Relaxed crystal structures

La2Mg3Si3O12 (I41/acd), relaxed in r2SCAN:
{"group": "I4_1/acd", "origin": 2, "cell": {"a": 12.409, "c": 11.958}, "sites": [["Mg", "8b", 0, 0.25, 0.125], ["La", "16e", 0.12, 0, 0.25], ["Mg", "16c", 0, 0, 0], ["Si", "8a", 0, 0.25, 0.375], ["Si", "16e", 0.3735, 0, 0.25], ["O", "32g", -0.0443, 0.0494, 0.156], ["O", "32g", 0.1581, -0.0405, 0.0501], ["O", "32g", 0.0478, 0.1613, -0.0331]]}

LaSiO3F (P-62c), relaxed in r2SCAN:
{"group": "P-62c", "cell": {"a": 7.031, "c": 11.075}, "sites": [["La", "6g", 0.3362, 0, 0], ["F", "2a", 0, 0, 0], ["F", "4f", "1/3", "2/3", 0.0423], ["Si", "6h", 0.576, 0.9313, 0.25], ["O", "6h", 0.5623, 0.686, 0.25], ["O", "12i", 0.6816, 0.0493, 0.1247]]}

Ba3La2Si3O12 (Ia-3d), relaxed in r2SCAN:
{"group": "Ia-3d", "cell": {"a": 13.511}, "sites": [["Ba", "24c", 0.125, 0, 0.25], ["La", "16a", 0, 0, 0], ["Si", "24d", 0.375, 0, 0.25], ["O", "96h", -0.0494, 0.0468, 0.1655]]}

LaLuSiO5 (P21/c), relaxed in r2SCAN:
{"group": "P2_1/c", "cell": {"a": 9.557, "b": 6.883, "c": 6.994, "beta": 110.77}, "sites": [["La", "4e", 0.1171, 0.1354, 0.4093], ["Lu", "4e", 0.5354, 0.6248, 0.2174], ["Si", "4e", 0.2132, 0.5903, 0.4642], ["O", "4e", 0.2141, 0.433, 0.6433], ["O", "4e", 0.1509, 0.4586, 0.2588], ["O", "4e", 0.3902, 0.6421, 0.5329], ["O", "4e", 0.0976, 0.767, 0.4355], ["O", "4e", 0.3971, 0.3772, 0.056]]}

LiLa2LuSi2O8F2 (P-1), relaxed in r2SCAN:
{"group": "P-1", "cell": {"a": 7.044, "b": 5.632, "c": 5.854, "alpha": 108.32, "beta": 101.99, "gamma": 100.54}, "sites": [["Li", "1a", 0, 0, 0], ["Lu", "1d", 0.5, 0, 0], ["La", "2i", 0.2046, 0.6528, 0.3441], ["Si", "2i", 0.7475, 0.6742, 0.3038], ["F", "2i", 0.7696, 0.0764, 0.903], ["O", "2i", 0.9287, 0.7339, 0.5579], ["O", "2i", 0.5932, 0.4003, 0.2691], ["O", "2i", 0.3773, 0.1056, 0.6759], ["O", "2i", 0.1438, 0.3531, 0.9202]]}

La2LuMgSi2O9F (P1), relaxed in r2SCAN:
{"group": "P1", "cell": {"a": 7.307, "b": 5.71, "c": 5.677, "alpha": 107.63, "beta": 101.42, "gamma": 102.37}, "sites": [["Mg", "1a", 0.005, 0, 0], ["Lu", "1a", 0.4831, -0.0069, -0.002], ["La", "1a", 0.2048, 0.6717, 0.337], ["La", "1a", 0.7956, 0.3391, 0.6447], ["Si", "1a", 0.7493, 0.6803, 0.3054], ["Si", "1a", 0.2427, 0.3174, 0.6812], ["F", "1a", 0.764, 0.0773, 0.9073], ["O", "1a", 0.2333, 0.9069, 0.0963], ["O", "1a", 0.9232, 0.746, 0.5723], ["O", "1a", 0.0642, 0.2516, 0.4177], ["O", "1a", 0.608, 0.3991, 0.2661], ["O", "1a", 0.3909, 0.5942, 0.7213], ["O", "1a", 0.3687, 0.1119, 0.6745], ["O", "1a", 0.6294, 0.8927, 0.3264], ["O", "1a", 0.1262, 0.3238, 0.9038], ["O", "1a", 0.8554, 0.6648, 0.0741]]}

La2HfSi2O8F2 (P-1), relaxed in PBE0:
{"group": "P-1", "cell": {"a": 8.583, "b": 5.328, "c": 5.669, "alpha": 104.77, "beta": 105.95, "gamma": 99.89}, "sites": [["Hf", "1d", 0.5, 0, 0], ["La", "2i", 0.1502, 0.7065, 0.3564], ["Si", "2i", 0.7669, 0.6399, 0.2588], ["F", "2i", 0.6454, 0.0299, 0.7742], ["O", "2i", 0.9171, 0.7281, 0.5369], ["O", "2i", 0.6377, 0.3733, 0.2513], ["O", "2i", 0.3235, 0.1201, 0.7582], ["O", "2i", 0.1396, 0.4229, 0.9537]]}

La2LuAlSi2O10 (P-1), relaxed in r2SCAN:
{"group": "P-1", "cell": {"a": 7.127, "b": 5.701, "c": 5.57, "alpha": 106.74, "beta": 101.35, "gamma": 103.26}, "sites": [["Al", "1a", 0, 0, 0], ["Lu", "1d", 0.5, 0, 0], ["La", "2i", 0.2182, 0.6688, 0.3319], ["Si", "2i", 0.7486, 0.689, 0.3248], ["O", "2i", 0.7835, 0.0922, 0.9297], ["O", "2i", 0.9262, 0.7587, 0.5978], ["O", "2i", 0.6022, 0.4038, 0.2738], ["O", "2i", 0.3876, 0.1158, 0.6639], ["O", "2i", 0.137, 0.306, 0.905]]}

LiLa2LuSi2O8F2 (P21), relaxed in PBE0:
{"group": "P2_1", "cell": {"a": 6.784, "b": 9.477, "c": 6.802, "beta": 110.22}, "sites": [["Li", "2a", 0.699, 0.018, 0.7665], ["Lu", "2a", 0.7509, -0.0384, 0.2564], ["La", "2a", 0.2229, 0.1177, -0.0054], ["La", "2a", 0.276, 0.8138, 0.525], ["Si", "2a", 0.2474, 0.1457, 0.501], ["Si", "2a", 0.2645, 0.7828, -0.0002], ["F", "2a", 0.7537, 0.0581, 0.5309], ["F", "2a", 0.7589, 0.8813, 0.973], ["O", "2a", 0.4015, 0.0434, 0.6797], ["O", "2a", 0.1291, 0.8874, 0.8156], ["O", "2a", 0.0812, 0.0368, 0.3325], ["O", "2a", 0.4237, 0.8891, 0.1779], ["O", "2a", 0.6176, 0.1731, 0.1137], ["O", "2a", 0.8703, 0.7495, 0.3786], ["O", "2a", 0.8635, 0.1928, 0.8825], ["O", "2a", 0.63, 0.7288, 0.6281]]}

LiLa2LuSi2O8F2 (P21), relaxed in r2SCAN:
{"group": "P2_1", "cell": {"a": 6.776, "b": 9.471, "c": 6.796, "beta": 110.28}, "sites": [["Li", "2a", 0.6995, 0.018, 0.7653], ["Lu", "2a", 0.7508, -0.0356, 0.2555], ["La", "2a", 0.2225, 0.12, -0.0067], ["La", "2a", 0.2749, 0.8157, 0.5216], ["Si", "2a", 0.2468, 0.149, 0.5007], ["Si", "2a", 0.2641, 0.7849, -0.0005], ["F", "2a", 0.7546, 0.0588, 0.531], ["F", "2a", 0.7607, 0.8837, 0.9733], ["O", "2a", 0.4013, 0.0463, 0.6802], ["O", "2a", 0.1256, 0.889, 0.8149], ["O", "2a", 0.0799, 0.0406, 0.3305], ["O", "2a", 0.4245, 0.8915, 0.1778], ["O", "2a", 0.6179, 0.1752, 0.1141], ["O", "2a", 0.871, 0.7527, 0.3783], ["O", "2a", 0.8617, 0.1951, 0.8796], ["O", "2a", 0.6303, 0.733, 0.6278]]}
